Relaxed structures: amorphous Fe61P23Hf16

A learned potential made each cell by melting and quenching, and DFT then relaxed it at 0 K.

A cell of the glass, with its volume free (Fe60Hf16P22), relaxed in r2SCAN:
98
Lattice="10.9459 0 0 0 10.9459 0 0 0 10.9459" pbc="T T T"
Fe 2.48 2.065 0.198
Fe 0.444 3.558 0.153
Fe 7.103 4.152 0.177
Fe 9.542 5.119 0.154
P 8.037 9.237 0.185
P 0.29 1.212 0.26
Fe 7.3 6.917 0.538
Hf 10.275 7.898 0.478
Fe 7.029 1.709 0.747
Fe 3.576 9.195 0.703
Fe 1.372 6.121 0.836
P 5.074 7.458 0.873
Fe 2.626 4.139 1.299
Fe 4.9 2.183 1.486
Hf 9.225 0.184 1.616
Fe 3.299 0.399 1.73
Fe 8.933 3.12 1.654
Fe 1.083 10.518 1.679
Hf 5.153 4.951 1.759
P 1.617 8.326 1.843
Hf 6.161 10.209 1.761
Fe 3.262 6.863 2.073
Fe 10.789 5.003 2.3
Fe 8.223 8.304 2.411
Hf 0.834 2.379 2.69
Hf 7.899 5.378 2.679
Fe 5.91 7.216 2.898
P 9.911 6.926 3.142
Fe 10.701 9.024 3.244
P 3.037 5.084 3.372
P 4.621 0.845 3.515
Hf 6.971 2.209 3.484
Fe 3.747 2.915 3.502
Hf 3.713 9.179 3.45
P 9.645 3.627 3.747
P 0.207 0.146 3.79
Fe 8.479 10.275 3.921
P 6.65 8.858 4.063
Fe 2.486 0.684 4.228
Fe 9.458 1.53 4.221
Fe 5.368 4.565 4.303
Hf 1.271 6.76 4.398
Fe 6.125 10.84 4.611
Fe 4.335 6.649 4.696
Fe 9.239 5.494 4.941
P 2.096 2.671 5.109
Fe 6.947 6.875 5.052
Fe 9.606 7.98 5.273
Fe 1.359 9.74 5.314
Fe 0.335 4.127 5.393
P 7.163 4.632 5.541
Fe 3.094 4.643 5.574
P 3.038 8.193 5.753
Fe 10.011 10.32 5.759
Fe 3.914 10.447 5.799
Fe 8.701 3.105 5.885
Fe 7.951 0.828 6.016
Fe 0.204 1.654 6.083
Fe 7.69 9.237 6.187
Hf 5.363 2.427 6.529
P 10.451 6.201 6.559
Fe 5.451 5.511 6.699
P 5.983 10.773 6.755
Fe 0.733 8.043 6.952
Fe 2.409 0.872 7.068
Fe 7.989 6.543 7.179
Hf 5.471 8.27 7.184
Fe 1.906 3.196 7.305
Fe 1.399 5.49 7.525
Fe 3.362 6.73 7.551
Fe 2.601 9.303 7.628
P 3.82 4.401 7.729
Fe 0.502 10.544 7.693
Fe 9.627 1.007 7.804
Fe 9.35 9.106 7.815
P 7.776 2.253 7.874
Hf 10.061 4.001 7.972
Fe 6.968 4.292 8.1
Fe 4.437 10.85 8.375
Fe 10.091 6.765 8.748
Fe 0.777 1.868 8.949
Fe 3.55 2.154 8.932
Hf 7.269 10.812 9.038
P 0.29 8.76 9.128
Fe 7.7 8.007 9.172
P 3.836 8.499 9.298
Fe 6.046 2.355 9.479
P 8.046 5.733 9.466
Hf 5.3 6.013 9.515
Fe 1.945 7.212 9.58
Fe 2.537 4.485 9.677
P 0.503 5.41 9.796
Hf 2.094 10.583 9.943
Fe 10.029 10.554 9.948
Hf 9.03 2.296 10.173
Fe 5.767 8.947 10.226
Fe 4.763 0.563 10.63
P 4.447 3.595 10.617

A cell of the glass, with its volume free (Fe62Hf16P24), relaxed in r2SCAN:
102
Lattice="11.0551 0 0 0 11.0551 0 0 0 11.0551" pbc="T T T"
Hf 0.669 0.925 0.045
Fe 4.284 4.112 0.259
Hf 0.205 8.489 0.256
Fe 6.463 2.891 0.411
Hf 1.756 5.555 0.418
P 8.714 6.939 0.416
Fe 6.739 5.58 0.475
Hf 4.218 9.844 0.476
P 9.642 10.543 0.783
Fe 4.492 6.617 0.872
Fe 8.66 3.992 1.017
Fe 6.553 8.159 1.096
Fe 0.097 3.463 1.186
Fe 7.308 10.787 1.289
P 2.559 7.803 1.526
Fe 9.307 1.615 1.624
P 2.749 0.73 1.707
Fe 2.392 3.059 1.719
Fe 10.305 5.854 1.8
P 5.652 4.473 2.065
Fe 1.748 9.857 2.101
Hf 4.996 1.689 2.463
Hf 8.941 8.354 2.529
Fe 8.073 5.691 2.641
Fe 4.552 8.306 2.63
Fe 0.693 7.386 2.806
Fe 7.476 2.784 2.945
P 5.822 10.118 2.923
Fe 10.541 10.506 2.917
Fe 0.908 4.566 3.241
Hf 3.345 5.891 3.222
Fe 5.993 6.521 3.248
Fe 9.686 3.721 3.258
Fe 3.623 10.657 3.651
Hf 1.288 1.59 3.786
P 3.063 3.4 3.756
Fe 7.922 10.948 3.752
P 9.755 1.494 3.868
Fe 2.529 8.371 4.079
Fe 5.131 4.055 4.164
Fe 10.029 6.021 4.226
P 1.299 10.178 4.423
P 1.269 6.341 4.781
Fe 7.497 4.48 4.889
Fe 7.719 7.152 4.925
P 9.004 9.161 4.91
Fe 5.633 0.083 5.006
P 6.037 2.332 4.951
Fe 8.069 1.846 5.208
Fe 3.827 1.92 5.237
Fe 0.186 8.367 5.249
Hf 5.078 8.42 5.259
P 5.38 5.855 5.384
Hf 10.291 3.321 5.893
Hf 10.409 11.041 6.038
Hf 2.634 4.445 6.108
P 9.05 5.589 6.177
Fe 2.63 7.427 6.279
Fe 7.649 10.33 6.396
Hf 2.907 10.724 6.453
Fe 1.473 2.028 6.765
Fe 5.331 3.891 6.791
Fe 0.245 6.135 6.833
Fe 9.186 7.891 6.849
Fe 6.061 1.31 7.077
Fe 7.018 5.953 7.104
P 5.451 10.122 7.181
P 8.554 1.386 7.28
P 3.871 2.166 7.417
Fe 7.632 3.519 7.361
Fe 4.624 6.331 7.515
Fe 6.706 8.237 7.816
Hf 0.903 8.638 7.955
P 0.899 0.156 8.183
Fe 9.422 5.295 8.269
Fe 2.315 6.244 8.276
Fe 3.924 8.686 8.273
Fe 10.454 1.777 8.391
P 8.531 9.63 8.435
Hf 0.689 3.994 8.676
Fe 3.511 3.965 8.834
Fe 4.504 0.228 8.944
Fe 2.402 1.633 8.951
Fe 5.629 2.537 9.178
Fe 5.894 4.899 9.228
Fe 9.652 7.75 9.182
P 0.446 6.525 9.405
Fe 7.627 6.544 9.407
Fe 10.381 10.255 9.489
Fe 7.961 3.917 9.7
Fe 6.35 9.854 9.664
Fe 2.318 10.199 9.683
P 3.933 5.981 9.776
Hf 8.269 0.95 9.881
Fe 5.499 7.65 9.925
Fe 2.709 7.907 10.2
P 9.924 2.881 10.391
Fe 9.993 5.314 10.542
P 2.138 3.161 10.605
Fe 8.339 9.099 10.728
P 5.85 0.769 10.873
Fe 3.795 1.655 10.966

A cell of the glass, with its volume free (Fe60Hf16P22), relaxed in r2SCAN:
98
Lattice="10.919 0 0 0 10.919 0 0 0 10.919" pbc="T T T"
Fe 2.958 7.096 0.07
Fe 6.682 10.858 0.116
Fe 8.744 1.559 0.178
Hf 5.552 6.106 0.22
P 4.723 3.672 0.254
Fe 7.026 3.786 0.299
P 10.633 10.688 0.34
Fe 0.415 5.958 0.44
Fe 0.98 8.69 0.652
P 4.442 0.184 0.964
Fe 5.971 1.896 1.275
Fe 9.766 4.083 1.323
Fe 7.725 7.71 1.327
Fe 3.293 2.254 1.366
Fe 5.599 8.813 1.392
Fe 3.159 9.221 1.371
Fe 1.264 3.662 1.452
Fe 3.24 5.065 1.462
Fe 10.742 1.679 1.585
P 9.439 6.303 1.764
Hf 8.662 10.206 2.01
P 3.783 7.154 2.124
Fe 7.477 5.166 2.201
Fe 0.852 10.427 2.414
Fe 10.419 8.048 2.562
Fe 5.335 3.858 2.662
Fe 6.082 10.828 2.722
Hf 8.28 2.469 2.799
Fe 5.897 6.906 2.847
Hf 1.061 5.77 3.05
Fe 3.541 10.91 3.054
Fe 1.775 1.596 3.226
Fe 1.85 8.252 3.211
P 2.72 3.706 3.287
Fe 0.058 3.307 3.608
Fe 8.158 7.209 3.736
Fe 9.376 5.079 3.754
Fe 4.201 8.603 3.848
P 6.667 8.964 3.789
P 5.933 1.793 3.906
Fe 3.892 5.708 3.935
Fe 10.352 1.007 4.073
P 10.106 9.696 4.15
P 6.169 5.314 4.366
Hf 7.88 0.245 4.975
Fe 6.982 3.372 5.039
Hf 1.798 10.109 5.025
Fe 4.291 3.446 5.054
Fe 5.103 10.417 5.14
Hf 10.689 7.455 5.279
Fe 2.035 4.646 5.4
Fe 5.677 7.388 5.436
P 3.517 1.181 5.503
Fe 9.312 2.855 5.541
Fe 2.564 7.127 5.454
P 10.703 4.729 5.683
Hf 1.145 2.1 5.882
Fe 7.976 8.559 5.881
Hf 8.183 5.653 6.018
P 3.788 8.792 6.26
Fe 9.927 9.918 6.49
Fe 5.485 4.973 6.658
Hf 5.785 1.642 6.854
Fe 5.827 9.321 7.228
P 0.801 0.03 7.337
P 7.526 3.426 7.302
P 3.264 5.004 7.315
Fe 1.213 6.182 7.318
Fe 1.425 8.61 7.332
Fe 3.385 2.782 7.367
P 6.734 7.211 7.489
Fe 7.892 10.507 7.692
Fe 0.882 3.807 7.757
Hf 3.365 10.774 7.874
Fe 9.475 4.486 7.958
Hf 9.642 1.583 8.146
Hf 9.561 7.697 8.171
Hf 4.093 7.201 8.309
Fe 1.587 1.739 8.697
Fe 7.142 5.381 8.746
Fe 5.142 3.895 8.839
P 5.901 10.856 8.838
P 10.912 5.551 9.198
Fe 7.107 1.833 9.3
Fe 0.38 9.884 9.267
Fe 1.127 7.375 9.433
P 2.549 8.997 9.707
Hf 6.987 8.409 9.762
Fe 8.915 10.288 9.831
Fe 4.536 1.649 9.852
P 8.685 3.536 9.854
Hf 2.551 4.564 9.857
Fe 10.844 3.473 10.077
Fe 4.609 9.587 10.168
Fe 8.516 5.837 10.602
Fe 2.295 0.107 10.803
P 1.526 2.152 10.821
Fe 9.738 8.061 10.851

A cell of the glass, with its volume free (Fe62Hf16P24), relaxed in r2SCAN:
102
Lattice="11.0763 0 0 0 11.0763 0 0 0 11.0763" pbc="T T T"
Fe 1.128 1.653 0.048
Fe 9.257 5.452 0.207
Hf 0.355 9.862 0.182
Fe 5.748 2.391 0.328
Fe 7.097 6.551 0.256
Fe 2.168 7.288 0.284
P 5.072 0.163 0.464
Hf 1.048 4.622 0.683
Fe 2.858 0.219 1.075
Fe 7.654 3.817 1.069
Hf 8.828 8.432 1.442
Fe 3.347 5.237 1.457
Hf 9.433 0.979 1.598
Fe 2.873 2.577 1.622
P 9.899 3.667 1.586
Fe 5.685 5.138 1.74
P 0.239 7.721 1.718
P 3.862 7.518 1.777
Fe 7.04 10.528 1.89
Fe 4.603 9.74 1.972
Fe 6.1 7.785 2.141
Fe 2.236 9.089 2.088
P 0.886 0.6 2.172
P 7.092 1.97 2.277
Fe 10.336 5.73 2.425
Fe 7.926 5.948 2.533
Fe 4.921 1.212 2.937
Fe 1.808 6.642 2.898
Fe 0.383 2.807 3.005
P 4.201 3.81 3.017
Fe 0.1 9.626 3.048
Fe 8.74 3.395 3.417
Fe 2.653 11.074 3.526
P 9.04 10.091 3.579
Fe 6.39 3.781 3.725
Fe 2.095 4.356 3.704
Fe 4.033 6.16 3.687
P 5.878 9.965 3.785
Fe 10.112 7.567 3.894
Fe 7.611 8.23 3.95
Fe 3.928 8.583 4.022
Fe 6.263 6.142 4.339
Fe 3.156 2.169 4.52
Hf 10.887 0.62 4.631
Hf 7.576 1.07 4.648
Fe 11.049 4.956 4.576
Fe 8.63 5.475 4.832
P 1.647 9.568 4.858
Fe 9.925 2.95 5.31
Fe 4.139 4.456 5.384
P 5.36 2.495 5.49
P 1.193 2.773 5.512
Hf 1.92 6.988 5.497
Hf 4.504 0.018 5.726
Fe 6.074 8.831 5.795
P 10.442 6.68 5.992
Hf 9.118 9.094 6.068
P 7.209 7.005 6.196
Fe 1.905 0.537 6.28
P 3.794 8.602 6.277
Fe 4.822 6.613 6.358
P 8.588 2.446 6.911
Hf 6.665 4.464 6.893
Fe 0.855 4.632 6.9
P 6.966 10.646 6.865
Fe 9.492 4.677 7.042
P 10.932 10.716 7.094
Fe 6.551 1.776 7.178
P 2.962 5.329 7.194
Hf 3.35 2.629 7.474
Fe 1.945 9.423 7.464
Fe 8.835 6.911 7.663
Hf 11.014 2.196 7.866
Fe 0.273 6.926 8.045
Fe 5.053 9.322 7.978
P 3.525 0.086 8.176
Fe 8.835 0.307 8.168
Fe 3.353 7.425 8.281
Fe 7.724 9.224 8.468
Fe 4.547 5.016 8.642
Fe 10.373 9.109 8.707
Hf 6.212 7.119 8.762
P 5.511 2.875 8.995
Fe 1.415 0.165 9.139
Hf 6.056 0.291 9.25
Fe 10.635 4.852 9.232
P 8.255 5.419 9.223
Hf 8.174 2.743 9.449
Fe 2.099 5.717 9.436
P 1.443 8.284 9.433
Fe 1.656 3.359 9.53
Fe 8.788 7.744 9.928
P 10.15 0.866 10.092
Fe 3.507 1.445 10.115
Fe 6.305 4.621 10.2
Hf 3.588 9.464 10.275
Fe 8.544 10.362 10.495
Fe 3.768 3.844 10.62
Fe 10.974 7.027 10.605
Fe 10.296 3.013 10.69
Fe 4.541 6.481 10.809
Fe 6.462 9.084 10.903
